Relaxed structures: amorphous Fe66Ni14P10Sc10

A learned potential made each cell by melting and quenching, and DFT then relaxed it at 0 K.

A cell of the glass, with its volume free (Fe66Ni14P10Sc10), relaxed in r2SCAN:
100
Lattice="10.8636 0 0 0 10.8636 0 0 0 10.8636" pbc="T T T"
Ni 6.654 4.703 0.076
Fe 7.304 7.018 0.225
Fe 7.355 9.376 0.195
Fe 8.672 3.246 0.511
Fe 10.255 10.139 0.522
Fe 0.753 6.377 0.592
Fe 5.901 0.428 0.868
P 2.386 1.909 0.85
Fe 9.589 7.88 0.853
P 2.672 5.241 1.056
Ni 3.408 9.681 1.137
Sc 4.702 3.401 1.184
Fe 1.153 8.696 1.207
Sc 0.43 3.872 1.571
Fe 8.962 5.526 1.593
Fe 1.294 0.22 1.932
Fe 3.002 7.372 1.851
Fe 7.394 1.838 1.969
Ni 4.96 5.975 1.977
Fe 9.883 1.144 2.071
Fe 8.191 10.333 2.174
Sc 5.616 8.891 2.289
P 6.942 6.484 2.516
Ni 6.988 4.243 2.652
Fe 10.751 6.681 2.826
Sc 3.955 0.951 2.879
Fe 8.499 8.053 2.882
Fe 10.59 9.311 3.023
Fe 2.847 5.198 3.3
Ni 1.413 2.429 3.366
Fe 2.462 9.37 3.456
Fe 6.474 0.199 3.802
P 6.357 2.436 3.934
Sc 9.097 2.918 3.867
Ni 4.78 3.881 3.926
Fe 8.51 5.827 4.051
Fe 4.07 7.483 4.08
Fe 0.328 0.593 4.188
Ni 1.596 7.245 4.275
Fe 5.789 5.92 4.507
Fe 6.866 8.197 4.669
Fe 4.622 9.783 4.749
Sc 0.63 4.763 4.911
Sc 8.791 10.286 4.918
Fe 2.949 3.072 4.981
Fe 2.572 0.39 5.204
Fe 9.824 7.544 5.167
Fe 0.757 9.33 5.363
Fe 4.838 1.245 5.547
Fe 7.026 3.994 5.48
Fe 3.395 5.704 5.586
Fe 0.951 2.194 5.947
Fe 2.997 8.522 6.047
Fe 7.275 1.676 6.146
P 9.128 4.977 6.057
Fe 6.356 10.226 6.319
Fe 9.396 2.77 6.523
Ni 7.444 6.33 6.471
Fe 5.308 7.851 6.494
Ni 10.184 0.605 6.643
Fe 4.886 3.36 6.566
Fe 1.223 6.766 6.61
P 5.448 5.444 6.86
Fe 8.008 8.524 6.918
Ni 2.193 4.197 7.17
Fe 10.313 9.08 7.298
Fe 4.056 10.377 7.33
Ni 1.519 10.795 7.279
Fe 3.076 1.898 7.451
Fe 10.737 4.391 7.712
Fe 9.862 6.716 7.659
Fe 8.224 10.82 7.853
Fe 5.631 1.533 8.01
Fe 3.39 6.145 8.045
Fe 1.744 8.542 8.087
Fe 0.65 2.079 8.3
Sc 7.67 4.248 8.353
P 4.104 8.341 8.528
Fe 6.409 8.842 8.711
Fe 9.077 2.021 8.768
Fe 5.761 6.455 8.824
P 7.915 6.897 8.848
Fe 4.976 3.882 8.992
Fe 1.166 6.136 8.965
Fe 10.439 10.806 9.036
Fe 8.945 8.86 9.365
P 6.668 0.149 9.499
Sc 2.269 3.681 9.761
P 10.337 3.694 9.822
Ni 0.257 8.273 9.822
Sc 2.086 10.741 9.922
Ni 4.141 1.666 10.056
Fe 9.656 5.91 10.102
Fe 4.714 9.984 10.09
Fe 6.666 2.333 10.179
Fe 2.657 7.814 10.288
Ni 4.179 5.546 10.475
Fe 8.511 0.75 10.77
Fe 0.106 1.67 10.751
Fe 5.021 7.711 10.789

A cell of the glass, with its volume free (Fe66Ni14P10Sc10), relaxed in r2SCAN:
100
Lattice="10.8735 0 0 0 10.8735 0 0 0 10.8735" pbc="T T T"
Fe 0.007 7.794 0.026
Sc 6.753 4.917 0.207
Fe 2.795 3.536 0.477
Ni 1.458 5.584 0.528
Fe 6.634 10.305 0.453
Fe 9.072 0.768 0.579
Fe 6.763 1.958 0.584
Fe 4.196 8.878 0.611
Sc 1.124 1.294 0.667
Fe 6.201 7.706 0.681
Fe 4.118 6.194 0.871
P 4.889 3.047 1.214
Fe 10.704 3.454 1.397
P 8.2 6.994 1.396
Fe 8.659 9.28 1.433
Fe 1.763 7.896 1.779
Fe 0.094 9.85 1.781
Fe 8.32 2.676 2.24
Fe 2.561 10.207 2.186
Fe 8.845 5.038 2.292
Ni 7.441 0.388 2.435
Fe 3.306 1.844 2.393
Fe 4.997 10.633 2.391
P 2.564 5.845 2.515
Fe 0.262 5.603 2.577
Fe 6.135 6.004 2.681
Ni 4.167 4.363 2.812
Fe 10.059 7.735 2.832
Fe 1.734 3.695 2.922
Fe 4.065 7.869 2.885
Fe 6.445 8.774 2.909
Fe 9.823 0.851 3.035
Fe 1.204 1.368 3.461
Sc 5.88 2.295 3.509
Fe 10.118 3.318 3.719
Ni 7.934 6.973 3.84
Fe 8.677 9.68 3.79
Fe 3.285 0.296 4.145
Fe 1.333 7.177 4.127
Ni 7.676 4.271 4.252
Ni 6.679 0.016 4.647
Sc 0.554 9.781 4.566
Ni 8.345 1.79 4.737
P 5.449 4.685 4.666
Fe 9.828 5.751 4.655
Fe 3.03 5.582 4.779
Fe 5.453 7.017 4.788
Fe 4.825 9.418 4.822
Fe 0.84 4.431 5.196
Sc 3.114 2.893 5.358
Ni 9.523 7.976 5.403
Fe 7.145 8.635 5.436
Ni 3.257 7.802 5.508
P 4.822 0.918 5.638
Fe 10.735 1.612 5.555
Fe 9.199 3.61 6.036
Fe 8.853 10.657 6.081
Sc 7.555 6.034 6.455
Fe 0.954 7.047 6.488
Sc 6.365 2.919 6.601
Fe 4.527 5.607 6.646
Sc 2.863 10.002 6.712
P 10.403 5.296 7.04
P 1.729 1.489 7.144
P 10.448 8.913 7.078
Fe 5.44 7.992 7.198
Fe 2.069 4.868 7.277
Sc 6.267 10.561 7.274
Fe 10.763 0.152 7.625
Fe 0.208 3.123 7.572
Fe 8.701 1.789 7.717
Fe 8.116 8.705 7.662
Ni 4.08 1.426 7.77
P 4.092 3.715 7.796
Fe 3.013 7.219 7.799
Fe 9.716 7.098 8.383
Ni 5.989 4.793 8.482
Fe 8.832 4.543 8.588
Fe 1.175 8.669 8.685
Fe 1.854 0.23 9.038
Fe 0.873 6.124 9.013
Ni 7.305 6.726 9.015
Fe 2.338 2.66 9.108
Fe 3.784 9.285 9.063
P 7.166 3.019 9.226
Ni 8.357 10.664 9.165
Ni 6.247 1.041 9.286
Fe 10.36 1.684 9.438
Fe 6.209 9.038 9.398
Fe 3.236 5.145 9.485
Fe 4.936 6.95 9.468
Fe 4.81 3.114 9.834
Fe 0.499 3.946 9.948
Fe 10.479 10.094 10.103
Fe 8.542 8.341 10.165
Fe 2.574 7.398 10.265
Sc 4.074 0.667 10.705
Fe 8.908 3.2 10.783
Fe 9.687 5.639 10.845
Fe 1.909 9.622 10.858

A cell of the glass, with its volume free (Fe66Ni14P10Sc10), relaxed in r2SCAN:
100
Lattice="10.8522 0 0 0 10.8522 0 0 0 10.8522" pbc="T T T"
P 6.346 6.011 0.104
P 6.813 9.993 0.067
Ni 5.616 8.169 0.316
Fe 1.681 10.114 0.273
Fe 4.404 10.504 0.334
Fe 2.573 1.658 0.36
Ni 4.173 6.07 0.519
P 1.298 7.862 0.543
P 10.36 10.805 0.583
Fe 5.782 3.78 0.885
Fe 6.701 1.195 0.988
Fe 8.134 4.897 1.116
Ni 1.816 5.82 1.24
Fe 10.268 6.444 1.317
Fe 3.451 3.852 1.363
Fe 0.941 3.236 1.485
Ni 8.485 10.281 1.607
Sc 9.145 2.24 1.725
Sc 7.844 7.622 1.666
Fe 4.715 1.723 2.021
Ni 0.774 0.798 2.111
P 3.025 0.074 2.185
Sc 3.455 8.4 2.34
Fe 5.991 9.87 2.264
Sc 10.786 8.9 2.535
Fe 5.944 5.52 2.655
Fe 10.288 4.533 2.799
Fe 2.57 2.133 3.042
Fe 6.598 2.973 3.008
Fe 3.535 5.923 2.963
P 1.014 6.329 3.273
Fe 7.278 0.741 3.388
Fe 1.856 4.274 3.432
Fe 8.115 4.744 3.567
Fe 9.797 0.215 3.696
Ni 4.269 3.883 3.78
P 5.866 7.96 3.751
Fe 8.006 9.068 3.84
Fe 9.642 6.785 3.9
Ni 0.364 2.39 3.965
Sc 1.795 10.572 4.495
Fe 8.989 2.376 4.613
Fe 5.544 10.132 4.651
Sc 4.464 1.58 4.888
Fe 4.961 6.171 4.939
Fe 1.084 7.741 4.943
Fe 7.504 6.655 4.975
Fe 6.294 4.183 5.08
Fe 0.244 4.899 5.312
Fe 2.613 5.582 5.286
Fe 3.412 8.115 5.442
Fe 6.881 1.97 5.535
Fe 9.966 9.034 5.525
Fe 8.132 10.709 5.475
Fe 2.187 2.906 5.579
Fe 10.504 0.524 5.957
P 9.888 6.751 6.212
Sc 8.56 4.345 6.429
Fe 4.282 3.953 6.451
Sc 6.042 8.359 6.561
Fe 3.883 10.28 6.567
Fe 0.012 2.755 6.658
Ni 2.046 0.918 6.832
Ni 1.431 9.387 6.885
Fe 6.218 0.206 6.962
Fe 6.168 5.518 7.093
P 3.934 6.234 7.17
Fe 1.39 6.911 7.215
Fe 8.578 1.436 7.256
Fe 2.038 4.598 7.561
Fe 8.063 6.917 7.647
Fe 4.421 1.635 7.726
Fe 8.326 9.83 7.733
Fe 6.524 2.947 7.758
Fe 3.494 8.365 7.95
Fe 10.316 5.367 8.082
Ni 10.125 8.133 8.103
Sc 10.847 0.177 8.559
Fe 2.38 2.358 8.649
Ni 9.177 2.964 8.829
P 0.404 3.467 8.826
Fe 5.239 9.77 8.894
Fe 5.512 7.03 8.978
Fe 7.536 4.93 9.093
Fe 2.917 10.756 9.066
Fe 6.661 0.855 9.215
Sc 4.632 4.352 9.229
Ni 2.881 6.341 9.209
Fe 1.37 8.617 9.158
Fe 7.556 8.463 9.451
Ni 0.567 6.425 9.869
Fe 8.951 6.562 10.026
Ni 8.759 0.63 10.143
Fe 4.726 1.861 10.189
Fe 2.009 4.207 10.3
Fe 7.447 2.901 10.361
Fe 3.461 8.361 10.353
Fe 0.316 1.929 10.506
Fe 9.999 8.699 10.518
Fe 10.131 4.393 10.787

A cell of the glass, with its volume free (Fe66Ni14P10Sc10), relaxed in r2SCAN:
100
Lattice="10.8534 0 0 0 10.8534 0 0 0 10.8534" pbc="T T T"
Fe 9.871 7.989 0.28
P 5.43 0.139 0.564
Sc 7.814 9.836 0.569
Sc 8.557 5.377 0.651
Fe 5.556 5.666 0.793
Fe 0.069 10.32 0.819
Ni 8.674 2.81 0.885
Fe 3.424 7.62 0.857
Sc 2.854 10.344 0.868
Ni 0.342 1.931 1.032
P 6.37 3.439 1.175
Fe 3.897 3.816 1.496
P 1.123 8.291 1.517
Fe 1.481 4.174 1.582
Fe 5.721 7.779 1.926
Fe 4.641 1.604 2.216
Fe 2.29 1.869 2.217
Fe 10.482 6.561 2.191
Fe 8.136 7.574 2.246
Fe 6.996 1.317 2.295
Fe 10.107 4.056 2.33
Fe 2.192 6.302 2.424
Ni 5.094 9.935 2.371
Fe 9.826 9.168 2.684
Sc 9.643 1.114 2.919
P 6.753 5.814 2.902
Ni 7.766 3.835 2.961
Fe 1.178 10.115 3.08
Fe 3.229 8.371 3.252
Fe 7.206 9.568 3.304
Ni 3.361 0.001 3.647
Fe 5.381 3.464 3.578
Fe 2.816 4.342 3.63
Fe 0.762 2.919 3.715
Fe 4.502 6.146 3.666
Fe 0.732 7.881 3.901
Fe 0.472 5.354 4.096
Fe 8.883 5.987 4.16
Fe 5.787 0.752 4.337
Fe 6.529 7.442 4.446
P 7.517 2.348 4.535
P 1.477 0.913 4.604
Fe 3.506 2.277 4.603
Fe 8.793 8.387 4.785
Fe 9.482 3.685 4.898
Fe 4.952 9.365 4.892
Fe 8.137 0.02 5.017
Fe 6.508 5.038 5.144
Ni 2.334 6.491 5.125
Fe 10.644 10.097 5.25
Ni 10.411 1.63 5.536
Fe 2.263 9.138 5.559
Ni 4.092 4.564 5.664
Fe 3.852 0.382 5.972
Fe 5.655 2.635 5.954
Sc 1.639 3.822 6.072
Fe 10.747 7.773 6.08
P 6.84 8.946 6.149
Fe 10.292 5.532 6.466
Sc 4.579 7.105 6.498
Fe 8.191 1.662 6.709
Fe 6.051 0.138 6.925
Fe 1.586 0.799 6.882
Fe 7.821 4.033 6.972
Fe 8.98 9.523 7.13
Sc 7.771 6.706 7.173
Fe 10.097 3.297 7.354
Fe 5.531 4.599 7.548
Fe 1.773 7.145 7.509
Fe 0.719 9.555 7.609
Fe 10.204 0.955 8.009
Sc 3.715 2.261 7.955
Sc 3.414 9.718 8.167
Fe 6.33 2.311 8.265
Ni 0.881 4.87 8.325
Fe 3.242 5.13 8.294
P 1.173 2.582 8.374
Ni 6.495 8.908 8.414
Fe 10.396 7.364 8.453
Fe 7.863 0.251 8.778
Ni 9.35 5.167 8.797
Fe 8.526 2.741 9.089
Fe 5.389 0.238 9.215
P 8.457 8.315 9.23
Fe 5.314 6.416 9.282
Fe 7.04 4.672 9.429
P 3.196 7.326 9.369
Fe 10.053 9.845 9.475
Fe 1.248 0.533 9.594
Fe 4.905 3.768 9.928
Fe 1.368 8.759 9.912
Fe 10.609 3.393 10.14
Fe 2.237 3.283 10.306
Fe 9.465 1.038 10.528
Fe 5.068 8.8 10.454
Fe 6.819 1.745 10.583
Sc 0.884 6.089 10.568
Ni 7.108 7.32 10.574
Ni 3.89 1.642 10.683
Ni 3.315 5.439 10.755
